Relaxed structures from a DFT study of these cases:
- the reaction O-H* + Hf(NEtMe)4 → O-Hf(NEtMe)3* + HNEtMe (Hf(NEtMe)4 = tetrakis(ethylmethylamido)hafnium) at a full inhibitor layer of (dimethylamino)trimethylsilane (bound by SiMe3(NMe2) + H* → SiC3H9* + C2H7N; 2.5 per nm²), less one molecule per cell, on amorphous HfO2 with 6.7 OH per nm²
- the reaction Hf(NEtMe)4 → HfC12H32N4(H)* (in which the surface's O-H bond parts, with what it took from the surface in brackets; Hf(NEtMe)4 = tetrakis(ethylmethylamido)hafnium) at a full inhibitor layer of (dimethylamino)trimethylsilane (bound by SiMe3(NMe2) + H* → SiC3H9* + C2H7N; 2.5 per nm²), less one molecule per cell, on amorphous HfO2 with 6.7 OH per nm²
- tetrakis(ethylmethylamido)hafnium adsorbed on a full inhibitor layer of (dimethylamino)trimethylsilane (bound by SiMe3(NMe2) + H* → SiC3H9* + C2H7N; 2.5 per nm²), less one molecule per cell, on amorphous HfO2 with 6.7 OH per nm²
- the reaction O-[C3H9Si]* + Hf(NEtMe)4 → O-Hf(NEtMe)3* + [C3H9Si]NEtMe (Hf(NEtMe)4 = tetrakis(ethylmethylamido)hafnium) at a full inhibitor layer of (dimethylamino)trimethylsilane (bound by SiMe3(NMe2) + H* → SiC3H9* + C2H7N; 2.5 per nm²), less one molecule per cell, on amorphous HfO2 with 6.7 OH per nm²
- the reaction O-[C3H9Si]* + Hf(NEtMe)4 → O-Hf(NEtMe)3* + [C3H9Si]NEtMe (Hf(NEtMe)4 = tetrakis(ethylmethylamido)hafnium) at a full inhibitor layer of (dimethylamino)trimethylsilane (bound by SiMe3(NMe2) + H* → SiC3H9* + C2H7N; 2.5 per nm²) on amorphous HfO2 with 6.7 OH per nm²
- the reaction Hf(NEtMe)4 → HfC12H32N4(H)* (in which the surface's O-H bond parts, with what it took from the surface in brackets; Hf(NEtMe)4 = tetrakis(ethylmethylamido)hafnium) at a full inhibitor layer of (dimethylamino)trimethylsilane (bound by SiMe3(NMe2) + H* → SiC3H9* + C2H7N; 2.5 per nm²) on amorphous HfO2 with 6.7 OH per nm²
- the reaction O-H* + Hf(NEtMe)4 → O-Hf(NEtMe)3* + HNEtMe (Hf(NEtMe)4 = tetrakis(ethylmethylamido)hafnium) at a full inhibitor layer of (dimethylamino)trimethylsilane (bound by SiMe3(NMe2) + H* → SiC3H9* + C2H7N; 2.5 per nm²) on amorphous HfO2 with 6.7 OH per nm²
- tetrakis(ethylmethylamido)hafnium adsorbed on a full inhibitor layer of (dimethylamino)trimethylsilane (bound by SiMe3(NMe2) + H* → SiC3H9* + C2H7N; 2.5 per nm²) on amorphous HfO2 with 6.7 OH per nm²

They can include metastable forms and reference structures, such as a clean host or a free molecule. Learned potentials proposed many of the starting structures, and made any amorphous part.

A slab (C21H70Hf29N4O63Si3), relaxed in r2SCAN+rVV10 with the first 49 atoms held:
190
Lattice="11.0452 0 0 -0.3012 10.8186 0 0 0 35" pbc="T T F"
H 3.936 6.808 6
O 4.147 7.473 6.655
H 0.503 1.544 7.021
H 2.618 3.776 7.005
O 1.034 0.885 7.479
O 1.971 3.436 7.627
H 6.892 8.544 7.691
O 1.544 9.102 7.869
O 9.528 8.735 8.066
Hf 3.057 7.979 8.209
H 4.377 10.627 8.22
O 2.018 6.307 8.3
O 4.565 9.685 8.311
O 6.901 8.257 8.61
Hf -0.088 9.996 8.559
O 10.165 4.413 8.75
Hf 2.333 1.742 8.914
O 4.261 1.958 8.916
Hf 1.026 4.792 8.981
H 6.879 6.044 8.958
O 9.872 0.572 9.287
O 6.962 5.309 9.578
O 7.571 2.533 9.751
Hf 8.725 8.243 9.782
O 1.72 0.124 9.932
Hf 5.617 9.168 10.042
O 1.548 3.061 10.13
Hf 8.717 4.309 10.109
O 3.958 7.954 10.117
Hf 5.618 2.347 10.356
O 9.403 6.454 10.389
O 10.53 9.066 10.431
O 5.564 0.263 10.567
Hf 8.797 1.012 10.78
O 7.66 9.826 10.836
O 0.983 5.385 10.872
O 5.046 4.194 10.951
O 6.887 7.56 10.973
O 9.74 2.813 11.216
Hf 6.206 5.764 11.69
O 1.466 8.172 11.661
Hf 0.733 10.249 11.7
Hf -0.152 6.857 11.828
Hf 0.517 3.438 11.92
O 7.726 4.499 11.956
O 4.279 2.079 12.061
O 6.846 1.814 12.203
Hf 3.387 7.977 12.179
O 5.192 9.052 12.168
O 9.966 0.186 12.262
O 4.175 6.126 12.348
O 0.998 1.494 12.35
Hf 5.185 0.308 12.646
O 10.282 5.046 12.595
O 2.782 10.195 12.572
Hf 4.038 3.952 12.812
O 9.401 8.105 12.809
Hf 7.376 8.677 12.76
O 2.066 4.025 13.148
O 6.745 6.881 13.479
O 6.725 10.458 13.482
Hf 7.478 3.154 13.581
O 5.803 4.323 13.605
O 0.438 9.909 13.73
O 0.388 6.877 13.918
Hf 10.775 1.07 13.991
O -0.063 3.162 14.198
O 2.993 8.099 14.244
O 8.847 1.753 14.325
Hf 10.236 5.158 14.58
O 4.207 10.805 14.556
Hf 2.249 10.078 14.749
O 3.845 2.776 14.79
O 8.289 4.704 14.847
Hf 10.14 8.611 14.756
O 6.462 1.872 14.891
O 7.91 8.749 14.891
H 5.725 4.919 14.959
O 1.544 1.233 15.072
Hf 1.867 3.345 15.097
Hf 7.879 0.158 15.159
O 3.202 5.218 15.161
Hf 7.464 6.665 15.407
Hf 1.899 6.82 15.378
O 9.601 10.53 15.378
O 9.499 6.841 15.621
O 0.753 5.033 15.824
Hf 4.826 1.459 15.906
O 5.827 5.362 15.88
O 0.983 8.642 15.871
O 3.361 0.023 16.682
O 6.615 0.256 16.822
Hf 4.168 4.877 16.943
H 10.559 2.862 17.17
O 2.574 3.431 17.152
O 2.943 6.638 17.208
O 6.938 7.354 17.19
H 2.685 0.246 17.329
H 0.284 1.275 17.317
O 5.153 2.98 17.367
H 6.06 3.1 17.67
C 0.076 2.208 17.847
H 6.343 6.874 17.775
H 9.157 10.475 17.897
H 2.949 7.171 18.008
H 8.302 8.913 17.967
C 8.384 9.904 18.42
Si 6.757 10.785 18.405
Si 1.627 3.049 18.47
H 2.276 9.241 18.583
H 10.457 1.977 18.683
H 7.965 2.273 18.691
H 0.657 5.297 18.685
O 4.81 5.453 18.748
H 5.216 8.902 18.734
H -0.149 9.126 18.719
H 2.582 0.862 19.26
C 7.311 1.608 19.267
C 5.402 9.846 19.251
H 4.471 10.419 19.261
C 1.184 4.619 19.363
H 6.374 2.127 19.472
H 3.69 2.208 19.5
C 1.826 8.984 19.547
H 8.731 9.784 19.453
C 2.64 1.911 19.557
C 0.38 9.47 19.62
H 0.364 10.566 19.576
H 2.074 5.135 19.733
H 1.863 7.896 19.657
H 9.794 7.393 19.835
H 7.667 5.156 19.923
H 7.323 6.883 19.895
H 7.8 1.43 20.228
H 0.534 4.418 20.218
Si 5.251 5.568 20.322
H 2.432 9.416 20.345
H 5.678 9.632 20.287
C 7.078 5.945 20.401
H 2.34 1.957 20.607
H 0.225 6.97 20.715
C 10.382 7.618 20.738
H 4.362 7.88 20.724
H 0.111 1.621 20.834
N 10.715 9.031 20.811
H 9.606 2.455 20.854
H 5.383 3.115 20.932
H 3.21 6.647 21.237
C 4.273 6.901 21.195
C 4.891 4.015 21.302
H 3.817 3.819 21.353
H 7.416 6.028 21.438
C 10.412 2.076 21.496
H 9.79 7.311 21.605
H 8.045 8.86 21.614
H 10.887 2.953 21.966
H 4.617 6.992 22.231
H 7.96 3.099 22.292
H 5.239 4.171 22.328
H 6.502 8.629 22.422
N 9.971 1.118 22.484
H 7.193 1.526 22.525
C 7.503 9.046 22.547
H 3.023 9.136 22.624
Hf 10.515 10.073 22.575
H 1.51 8.236 22.726
H 7.403 10.127 22.675
C 7.804 2.29 23.01
H 1.424 2.221 23.232
C 2.104 9.017 23.216
H 3.373 0.654 23.311
N 1.359 10.263 23.318
C 9.126 1.711 23.511
H 8.216 7.316 23.617
C 8.198 8.413 23.743
H 7.233 2.699 23.846
C 2.48 0.467 23.934
N 9.547 8.91 23.943
H 9.685 2.512 24.024
C 1.748 1.773 24.171
H 2.397 8.637 24.207
H 8.921 0.945 24.266
H 7.596 8.6 24.648
H 2.403 2.484 24.677
H 0.864 1.618 24.794
H 2.865 0.09 24.896
H 10.193 7.25 25.092
C 10.139 8.348 25.141
H 0.104 8.732 25.284
H 9.551 8.601 26.036

A slab (C21H70Hf29N4O63Si3), relaxed in r2SCAN+rVV10 with the first 49 atoms held:
190
Lattice="11.0452 0 0 -0.3012 10.8186 0 0 0 35" pbc="T T F"
H 3.936 6.808 6
O 4.147 7.473 6.655
H 0.503 1.544 7.021
H 2.618 3.776 7.005
O 1.034 0.885 7.479
O 1.971 3.436 7.627
H 6.892 8.544 7.691
O 1.544 9.102 7.869
O 9.528 8.735 8.066
Hf 3.057 7.979 8.209
H 4.377 10.627 8.22
O 2.018 6.307 8.3
O 4.565 9.685 8.311
O 6.901 8.257 8.61
Hf -0.088 9.996 8.559
O 10.165 4.413 8.75
Hf 2.333 1.742 8.914
O 4.261 1.958 8.916
Hf 1.026 4.792 8.981
H 6.879 6.044 8.958
O 9.872 0.572 9.287
O 6.962 5.309 9.578
O 7.571 2.533 9.751
Hf 8.725 8.243 9.782
O 1.72 0.124 9.932
Hf 5.617 9.168 10.042
O 1.548 3.061 10.13
Hf 8.717 4.309 10.109
O 3.958 7.954 10.117
Hf 5.618 2.347 10.356
O 9.403 6.454 10.389
O 10.53 9.066 10.431
O 5.564 0.263 10.567
Hf 8.797 1.012 10.78
O 7.66 9.826 10.836
O 0.983 5.385 10.872
O 5.046 4.194 10.951
O 6.887 7.56 10.973
O 9.74 2.813 11.216
Hf 6.206 5.764 11.69
O 1.466 8.172 11.661
Hf 0.733 10.249 11.7
Hf -0.152 6.857 11.828
Hf 0.517 3.438 11.92
O 7.726 4.499 11.956
O 4.279 2.079 12.061
O 6.846 1.814 12.203
Hf 3.387 7.977 12.179
O 5.192 9.052 12.168
O 9.964 0.186 12.261
O 4.17 6.123 12.346
O 0.996 1.493 12.35
Hf 5.189 0.307 12.644
O 10.278 5.045 12.582
O 2.78 10.198 12.57
Hf 4.036 3.957 12.805
O 9.398 8.107 12.818
Hf 7.372 8.664 12.768
O 2.067 4.017 13.149
O 6.748 6.867 13.47
O 6.727 10.451 13.493
Hf 7.479 3.154 13.583
O 5.8 4.314 13.6
O 0.434 9.914 13.73
O 0.409 6.873 13.901
Hf 10.768 1.07 13.989
O -0.067 3.163 14.188
O 3 8.11 14.246
O 8.845 1.749 14.325
O 4.501 0 14.554
Hf 10.248 5.158 14.565
Hf 2.246 10.088 14.741
O 3.85 2.796 14.831
O 8.298 4.703 14.842
Hf 10.144 8.615 14.76
O 6.48 1.872 14.92
H 5.684 4.981 14.921
O 7.891 8.725 14.921
O 1.537 1.24 15.067
Hf 1.862 3.349 15.1
O 3.198 5.225 15.15
Hf 7.869 0.155 15.172
Hf 7.503 6.633 15.415
Hf 1.905 6.822 15.374
O 9.587 10.523 15.387
O 9.536 6.838 15.599
O 0.755 5.042 15.81
O 5.792 5.415 15.841
Hf 4.833 1.46 15.915
O 0.984 8.646 15.864
O 3.322 0.07 16.682
O 6.542 0.166 16.801
H 10.47 2.836 16.919
Hf 4.17 4.873 16.933
O 2.504 3.495 17.166
O 2.955 6.632 17.213
H 2.613 0.362 17.264
H 0.177 1.292 17.339
O 7.21 7.07 17.312
O 5.093 2.963 17.394
C -0.062 2.289 17.717
H 6.566 6.617 17.867
H 5.849 3.026 17.985
H 3.023 7.214 17.975
H 5.214 8.207 17.996
H 8.288 8.891 18.059
H 1.823 9.244 18.314
H 4.075 9.536 18.266
H 8.791 10.59 18.264
Si 1.42 3.211 18.398
Si 6.342 10.377 18.357
H 10.258 2.174 18.528
H 0.286 5.409 18.467
C 5.019 9.097 18.591
C 8.093 9.817 18.606
O 4.935 5.449 18.7
H 10.554 9.272 18.962
C 0.868 4.811 19.172
H 2.684 1.229 19.279
H 6.977 1.782 19.422
C 1.6 9.054 19.366
H 5.262 1.327 19.459
H 1.724 5.411 19.493
H 1.617 7.971 19.515
C 6.282 0.947 19.551
H 4.923 8.811 19.641
H 0.251 10.706 19.642
C 2.279 2.163 19.678
C 0.226 9.609 19.721
H 8.316 9.634 19.662
H 7.71 6.186 19.988
H 2.38 9.498 19.989
H 3.114 2.717 20.117
H 0.253 4.618 20.055
H 6.792 7.675 20.098
H 9.53 1.063 20.342
Si 5.322 5.627 20.284
H 9.772 7.537 20.311
H 1.591 1.906 20.491
C 6.864 6.662 20.492
H 6.405 0.593 20.579
H 9.643 2.794 20.735
H 6.685 3.589 20.725
H 3.459 7.243 20.735
H 4.98 3.224 20.996
N 10.785 9.237 21.044
C 9.433 1.793 21.149
C 5.744 3.996 21.102
H 0.282 7.171 21.072
C 10.447 7.829 21.128
C 3.88 6.363 21.226
H 3.076 5.632 21.349
H 8.378 1.79 21.456
H 7.113 6.729 21.556
H 3.869 1.067 22.02
H 9.947 7.614 22.075
H 3.393 9.41 22.053
N 10.331 1.463 22.229
H 5.881 4.174 22.174
H 4.197 6.667 22.228
H 8.308 9.191 22.289
H 1.953 2.668 22.561
Hf 0 10.545 22.586
H 1.942 8.675 22.733
H 10.663 3.416 22.942
C 2.665 9.489 22.875
N 2.011 10.79 22.902
C 3.305 1.025 22.969
H 7.958 10.723 23.097
H 3.51 3.151 23.241
C 7.974 9.64 23.229
C 2.727 2.391 23.279
C 10.313 2.437 23.313
H 8.197 2.973 23.32
H 6.949 9.308 23.409
H 4.05 0.772 23.742
H 3.205 9.288 23.813
C 8.966 2.619 24.009
H 0.004 2.128 24.067
N 10.268 9.58 24.211
H 2.287 2.408 24.279
H 8.628 1.68 24.45
C 8.868 9.233 24.392
H 8.784 8.143 24.541
H 9.057 3.356 24.809
H 1.063 9.39 25.21
C 0.012 9.126 25.34
H 8.484 9.689 25.321
H -0.053 8.035 25.466
H 10.715 9.58 26.282

A slab (C21H70Hf29N4O63Si3), relaxed in r2SCAN+rVV10 with the first 49 atoms held:
190
Lattice="11.0452 0 0 -0.3012 10.8186 0 0 0 35" pbc="T T F"
H 3.936 6.808 6
O 4.147 7.473 6.655
H 0.503 1.544 7.021
H 2.618 3.776 7.005
O 1.034 0.885 7.479
O 1.971 3.436 7.627
H 6.892 8.544 7.691
O 1.544 9.102 7.869
O 9.528 8.735 8.066
Hf 3.057 7.979 8.209
H 4.377 10.627 8.22
O 2.018 6.307 8.3
O 4.565 9.685 8.311
O 6.901 8.257 8.61
Hf -0.088 9.996 8.559
O 10.165 4.413 8.75
Hf 2.333 1.742 8.914
O 4.261 1.958 8.916
Hf 1.026 4.792 8.981
H 6.879 6.044 8.958
O 9.872 0.572 9.287
O 6.962 5.309 9.578
O 7.571 2.533 9.751
Hf 8.725 8.243 9.782
O 1.72 0.124 9.932
Hf 5.617 9.168 10.042
O 1.548 3.061 10.13
Hf 8.717 4.309 10.109
O 3.958 7.954 10.117
Hf 5.618 2.347 10.356
O 9.403 6.454 10.389
O 10.53 9.066 10.431
O 5.564 0.263 10.567
Hf 8.797 1.012 10.78
O 7.66 9.826 10.836
O 0.983 5.385 10.872
O 5.046 4.194 10.951
O 6.887 7.56 10.973
O 9.74 2.813 11.216
Hf 6.206 5.764 11.69
O 1.466 8.172 11.661
Hf 0.733 10.249 11.7
Hf -0.152 6.857 11.828
Hf 0.517 3.438 11.92
O 7.726 4.499 11.956
O 4.279 2.079 12.061
O 6.846 1.814 12.203
Hf 3.387 7.977 12.179
O 5.192 9.052 12.168
O 9.96 0.182 12.265
O 0.99 1.492 12.349
O 4.172 6.124 12.346
Hf 5.181 0.307 12.644
O 10.284 5.045 12.593
O 2.781 10.196 12.569
Hf 4.036 3.957 12.81
O 9.403 8.1 12.806
Hf 7.378 8.688 12.757
O 2.065 4.013 13.151
O 6.741 6.886 13.47
O 6.717 10.462 13.494
Hf 7.486 3.149 13.583
O 5.807 4.317 13.59
O 0.435 9.913 13.731
O 0.395 6.877 13.918
Hf 10.773 1.068 13.995
O -0.066 3.162 14.203
O 3.001 8.106 14.245
O 8.847 1.743 14.322
O 4.501 -0.001 14.557
Hf 10.243 5.159 14.578
Hf 2.246 10.082 14.748
O 3.858 2.797 14.826
O 8.298 4.697 14.835
Hf 10.141 8.611 14.755
O 6.478 1.883 14.924
H 5.74 4.898 14.919
O 7.922 8.753 14.874
O 1.548 1.24 15.062
Hf 1.867 3.347 15.105
O 3.215 5.227 15.138
Hf 7.877 0.155 15.173
Hf 7.463 6.653 15.38
Hf 1.91 6.818 15.38
O 9.6 10.529 15.399
O 9.498 6.84 15.62
O 0.76 5.042 15.818
O 5.843 5.333 15.847
Hf 4.832 1.456 15.918
O 0.989 8.642 15.864
O 3.333 0.048 16.683
O 6.571 0.209 16.82
Hf 4.192 4.858 16.917
H 10.514 2.738 17.063
O 6.886 7.397 17.113
O 2.537 3.473 17.163
O 2.964 6.598 17.215
H 2.641 0.295 17.305
H 0.312 1.213 17.362
O 5.092 2.944 17.429
H 6.212 6.964 17.65
H 4.77 8.664 17.745
C 0.046 2.176 17.807
H 5.959 3.014 17.843
H 3.027 7.139 18.007
H 8.322 8.889 18.013
H 7.645 3.873 18.241
H 1.819 8.946 18.307
H 8.824 10.577 18.294
Si 1.516 3.146 18.443
Si 6.382 10.417 18.374
H 0.423 5.352 18.475
H 8.293 5.472 18.538
H 10.415 1.983 18.645
O 5.041 5.559 18.608
C 4.952 9.255 18.643
C 8.121 9.79 18.592
H 4.055 9.847 18.842
H 0.821 7.635 18.91
C 7.76 4.642 19.013
C 0.934 4.734 19.216
C 1.391 8.514 19.213
H 10.707 9.767 19.205
H 2.887 1.229 19.303
H 5.476 1.437 19.53
H 7.216 1.791 19.479
H 5.107 8.583 19.486
C 6.473 0.996 19.597
H 1.767 5.309 19.63
H 8.32 9.573 19.646
C 2.467 2.157 19.704
H 8.413 4.227 19.787
Si 6.167 5.299 19.776
H 2.195 8.189 19.882
C 0.482 9.527 19.898
H 0.236 4.528 20.032
H 7.054 7.618 20.001
H 1.033 10.47 20.047
H 3.304 2.75 20.081
H 9.6 7.752 20.355
H 6.588 0.602 20.612
H 1.831 1.9 20.557
H 9.539 0.635 20.724
H 9.799 2.39 20.671
H 5.304 3.137 20.732
C 6.635 6.87 20.674
H -0.001 6.98 21.019
C 5.515 4.143 21.092
H 5.787 7.309 21.207
C 10.342 7.811 21.164
N -0.041 9.098 21.19
C 9.654 1.527 21.344
H 3.103 9.48 21.308
H 4.225 0.216 21.444
H 7.4 6.633 21.42
H 4.6 4.543 21.539
H 8.693 1.689 21.857
H 6.255 4.049 21.894
C 3.465 10.221 22.023
H 0.375 3.377 22.132
H 9.828 7.643 22.113
N 10.773 1.376 22.247
H 4.267 9.748 22.613
Hf 0.365 10.408 22.673
H 8.446 9.525 22.814
C 0.092 2.626 22.893
H 3.209 2.553 22.906
N 2.379 10.671 22.865
H 4.774 1.759 23.079
H 9.151 3.465 23.226
H 0.993 2.461 23.496
C 3.829 1.964 23.586
H 8.757 0.255 23.671
C 10.054 3.222 23.791
C 8.321 9.998 23.795
C 3.122 0.671 23.983
H 7.295 9.816 24.121
H 10.409 4.144 24.257
N 10.689 9.566 24.392
H 4.052 2.57 24.468
H 3.79 0.082 24.636
H 2.246 0.914 24.607
H 9.781 2.518 24.581
C 9.306 9.439 24.808
H 9.079 8.373 24.986
H 1.577 9.069 25.058
C 0.537 8.994 25.383
H 0.317 7.93 25.556
H 9.153 9.943 25.778
H 0.448 9.504 26.356

A slab (C9H38Hf28O63Si3), relaxed in r2SCAN+rVV10 with the first 49 atoms held:
141
Lattice="11.0452 0 0 -0.3012 10.8186 0 0 0 30" pbc="T T F"
H 3.936 6.808 6
O 4.147 7.473 6.655
H 0.503 1.544 7.021
H 2.618 3.776 7.005
O 1.034 0.885 7.479
O 1.971 3.436 7.627
H 6.892 8.544 7.691
O 1.544 9.102 7.87
O 9.528 8.735 8.066
Hf 3.057 7.979 8.209
H 4.377 10.627 8.22
O 2.018 6.307 8.3
O 4.565 9.685 8.312
O 6.901 8.257 8.61
Hf -0.088 9.996 8.559
O 10.165 4.413 8.75
Hf 2.333 1.742 8.914
O 4.261 1.958 8.916
Hf 1.026 4.792 8.981
H 6.879 6.044 8.958
O 9.872 0.572 9.287
O 6.962 5.309 9.578
O 7.571 2.533 9.751
Hf 8.725 8.243 9.782
O 1.72 0.124 9.932
Hf 5.617 9.168 10.042
O 1.548 3.061 10.13
Hf 8.717 4.309 10.109
O 3.958 7.954 10.117
Hf 5.618 2.347 10.356
O 9.403 6.454 10.389
O 10.53 9.066 10.431
O 5.564 0.263 10.567
Hf 8.797 1.012 10.78
O 7.66 9.826 10.836
O 0.983 5.385 10.872
O 5.046 4.194 10.951
O 6.887 7.56 10.973
O 9.74 2.813 11.216
Hf 6.206 5.764 11.69
O 1.466 8.172 11.661
Hf 0.733 10.249 11.7
Hf -0.152 6.857 11.828
Hf 0.517 3.438 11.92
O 7.726 4.499 11.956
O 4.279 2.079 12.061
O 6.846 1.814 12.203
Hf 3.387 7.977 12.179
O 5.192 9.052 12.168
O 9.963 0.183 12.263
O 4.171 6.122 12.346
O 0.993 1.492 12.351
Hf 5.177 0.304 12.641
O 10.285 5.045 12.592
O 2.783 10.194 12.565
Hf 4.035 3.959 12.806
O 9.403 8.102 12.805
Hf 7.378 8.687 12.758
O 2.067 4.005 13.154
O 6.739 6.887 13.468
O 6.712 10.461 13.496
Hf 7.486 3.147 13.582
O 5.805 4.312 13.586
O 0.437 9.914 13.733
O 0.396 6.879 13.916
Hf 10.775 1.069 13.995
O -0.067 3.163 14.205
O 2.999 8.107 14.248
O 8.847 1.741 14.313
O 4.495 0.012 14.551
Hf 10.243 5.16 14.576
O 8.298 4.697 14.83
Hf 10.14 8.611 14.756
Hf 2.246 10.082 14.752
O 6.485 1.886 14.938
O 3.861 2.808 14.857
H 5.737 4.901 14.915
O 7.922 8.752 14.874
O 1.543 1.242 15.077
Hf 1.863 3.347 15.112
O 3.209 5.232 15.138
Hf 7.88 0.155 15.171
Hf 7.467 6.649 15.378
Hf 1.906 6.824 15.386
O 9.6 10.53 15.397
O 9.499 6.839 15.616
O 0.758 5.048 15.818
O 5.841 5.332 15.842
Hf 4.839 1.45 15.926
O 0.989 8.644 15.869
O 3.353 0.02 16.679
O 6.582 0.192 16.821
Hf 4.187 4.851 16.906
H 10.411 2.959 17.13
O 6.922 7.37 17.127
O 2.509 3.485 17.175
O 2.965 6.6 17.219
H 2.682 0.2 17.344
H 0.137 1.382 17.374
O 5.066 2.933 17.446
H 6.233 6.943 17.652
H 4.787 8.658 17.651
C 10.977 2.349 17.842
H 5.907 2.99 17.91
H 3.078 7.158 17.993
H 8.374 8.909 17.999
H 7.601 3.747 18.144
H 8.839 10.6 18.314
H 8.306 5.319 18.436
Si 6.394 10.375 18.366
Si 1.483 3.201 18.455
H 0.556 5.482 18.585
O 5.064 5.566 18.58
C 4.99 9.165 18.594
C 8.151 9.795 18.594
H 10.316 2.173 18.697
C 7.749 4.508 18.917
H 4.092 9.715 18.886
H 2.723 1.161 19.229
C 1.052 4.809 19.287
H 5.199 8.415 19.356
H 5.408 1.347 19.509
H 7.139 1.74 19.524
C 6.412 0.927 19.604
H 8.349 9.559 19.643
C 2.353 2.088 19.676
H 8.401 4.071 19.68
Si 6.207 5.243 19.715
H 1.945 5.312 19.668
H 7.234 7.498 19.891
H 3.212 2.602 20.112
H 0.381 4.639 20.134
H 1.681 1.813 20.493
H 6.495 0.519 20.616
C 6.805 6.78 20.591
H 5.244 3.127 20.655
C 5.502 4.116 21.028
H 6.017 7.274 21.165
H 7.592 6.495 21.295
H 4.602 4.561 21.462
H 6.226 3.98 21.837

A slab (C21H70Hf29N4O63Si3), relaxed in r2SCAN+rVV10 with the first 49 atoms held:
190
Lattice="11.0452 0 0 -0.3012 10.8186 0 0 0 35" pbc="T T F"
H 3.936 6.808 6
O 4.147 7.473 6.655
H 0.503 1.544 7.021
H 2.618 3.776 7.005
O 1.034 0.885 7.479
O 1.971 3.436 7.627
H 6.892 8.544 7.691
O 1.544 9.102 7.869
O 9.528 8.735 8.066
Hf 3.057 7.979 8.209
H 4.377 10.627 8.22
O 2.018 6.307 8.3
O 4.565 9.685 8.311
O 6.901 8.257 8.61
Hf -0.088 9.996 8.559
O 10.165 4.413 8.75
Hf 2.333 1.742 8.914
O 4.261 1.958 8.916
Hf 1.026 4.792 8.981
H 6.879 6.044 8.958
O 9.872 0.572 9.287
O 6.962 5.309 9.578
O 7.571 2.533 9.751
Hf 8.725 8.243 9.782
O 1.72 0.124 9.932
Hf 5.617 9.168 10.042
O 1.548 3.061 10.13
Hf 8.717 4.309 10.109
O 3.958 7.954 10.117
Hf 5.618 2.347 10.356
O 9.403 6.454 10.389
O 10.53 9.066 10.431
O 5.564 0.263 10.567
Hf 8.797 1.012 10.78
O 7.66 9.826 10.836
O 0.983 5.385 10.872
O 5.046 4.194 10.951
O 6.887 7.56 10.973
O 9.74 2.813 11.216
Hf 6.206 5.764 11.69
O 1.466 8.172 11.661
Hf 0.733 10.249 11.7
Hf -0.152 6.857 11.828
Hf 0.517 3.438 11.92
O 7.726 4.499 11.956
O 4.279 2.079 12.061
O 6.846 1.814 12.203
Hf 3.387 7.977 12.179
O 5.192 9.052 12.168
O 9.974 0.167 12.24
O 1.003 1.496 12.351
O 4.148 6.12 12.374
Hf 5.192 0.314 12.634
O 10.293 5.047 12.607
O 2.786 10.179 12.569
Hf 4.029 3.937 12.782
O 9.38 8.101 12.757
Hf 7.357 8.695 12.763
O 2.076 4.077 13.223
O 6.723 6.891 13.47
O 6.655 10.462 13.532
Hf 7.451 3.179 13.605
O 5.779 4.338 13.577
O 0.434 9.883 13.729
O 0.359 6.929 13.919
Hf 10.724 1.038 13.959
O -0.087 3.125 14.19
O 8.801 1.705 14.269
O 3.004 8.119 14.265
O 4.408 0.251 14.504
Hf 10.287 5.165 14.582
Hf 10.076 8.584 14.71
Hf 2.265 10.131 14.729
O 8.333 4.655 14.831
O 7.944 8.777 14.811
O 3.81 3.037 14.908
O 1.519 1.155 15.048
O 6.444 1.964 14.969
Hf 7.864 0.153 15.186
Hf 1.805 3.186 15.169
H 5.612 4.788 15.29
Hf 7.374 6.58 15.38
O 9.592 10.527 15.367
Hf 1.881 6.975 15.473
O 9.458 6.817 15.597
O 0.961 5.061 15.671
O 0.964 8.654 15.946
Hf 4.805 1.597 15.969
O 5.82 5.332 16.076
H 10.33 1.686 16.572
O 3.164 10.809 16.641
O 6.603 0.316 16.842
O 3.15 6.3 16.812
O 6.829 7.664 16.925
H 10.08 3.41 16.95
O 2.215 3.039 17.185
C 10.41 2.447 17.346
H 2.912 0.037 17.427
O 4.994 2.958 17.619
H 6.331 7.177 17.604
H 8.149 4.558 17.826
Hf 4.279 5.018 17.81
H 9.183 10.625 17.795
H 8.451 9.007 17.868
H 0.824 10.789 18.021
H 9.687 2.175 18.12
H 5.825 2.859 18.102
H 8.928 6.126 18.063
Si 1.041 2.478 18.196
C 8.471 9.995 18.335
H 2.452 8.533 18.419
Si 6.767 10.756 18.401
C 8.503 5.265 18.587
O 5.758 5.928 18.746
H 5.319 8.787 18.711
C 1.325 0.722 18.791
H 7.683 2.342 18.812
H 0.087 8.25 18.912
H 1.66 6.425 18.975
H 9.31 4.772 19.135
H 4.484 10.302 19.071
H 2.321 0.573 19.219
C 5.426 9.759 19.19
C 7.222 1.525 19.377
H 3.63 7.645 19.407
C 2.642 8.101 19.407
H 8.861 9.893 19.352
H 0.68 4.562 19.47
O 3.292 4.936 19.456
H 0.614 0.525 19.601
C 0.735 3.5 19.717
Si 7.082 5.764 19.707
H 6.258 1.862 19.767
H 10.611 6.837 19.832
N 1.638 7.081 19.756
C 0.278 7.664 19.824
H 7.685 8.162 19.847
H 10.811 3.201 20.125
H 2.637 8.899 20.146
H 4.018 2.731 20.178
H 7.858 1.361 20.253
H 5.594 9.612 20.258
H 1.479 3.315 20.499
C 7.453 7.374 20.558
H 7.331 3.538 20.811
C 6.815 4.471 21.026
H 10.382 5.156 21.146
C 0.067 8.522 21.057
H 10.084 8.886 21.081
H 0.721 9.395 21.068
H 3.197 1.563 21.224
C 3.87 2.436 21.218
H 5.754 4.257 21.169
H 8.304 7.25 21.233
H 6.595 7.687 21.157
Hf 2.638 5.381 21.344
H 4.834 2.087 21.625
N 3.348 3.547 21.979
H 7.201 4.847 21.975
H 0.247 7.934 21.958
H 2.593 8.189 22.088
C 10.548 5.195 22.225
H 4.299 8.645 22.245
H 10.676 3.044 22.425
N 0.887 5.537 22.499
N 3.878 6.57 22.466
H 9.037 3.682 22.625
H 9.888 5.997 22.604
C 3.517 7.966 22.625
C 10.092 3.869 22.835
H 5.907 6.781 22.995
H 5.249 5.154 23.085
C 5.018 6.198 23.289
H 2.778 1.115 23.395
H 1.381 2.199 23.385
C 3.281 3.239 23.403
H 3.33 8.237 23.672
C 2.388 2.059 23.778
H 4.3 3.045 23.782
H 10.22 3.862 23.918
H 2.925 4.127 23.933
C 1.003 5.963 23.888
H 2.005 6.332 24.1
H 0.29 6.775 24.113
H 0.796 5.155 24.606
C 4.826 6.363 24.798
H 2.321 1.969 24.864
H 4.69 7.404 25.094
H 3.967 5.791 25.154
H 5.713 5.993 25.317
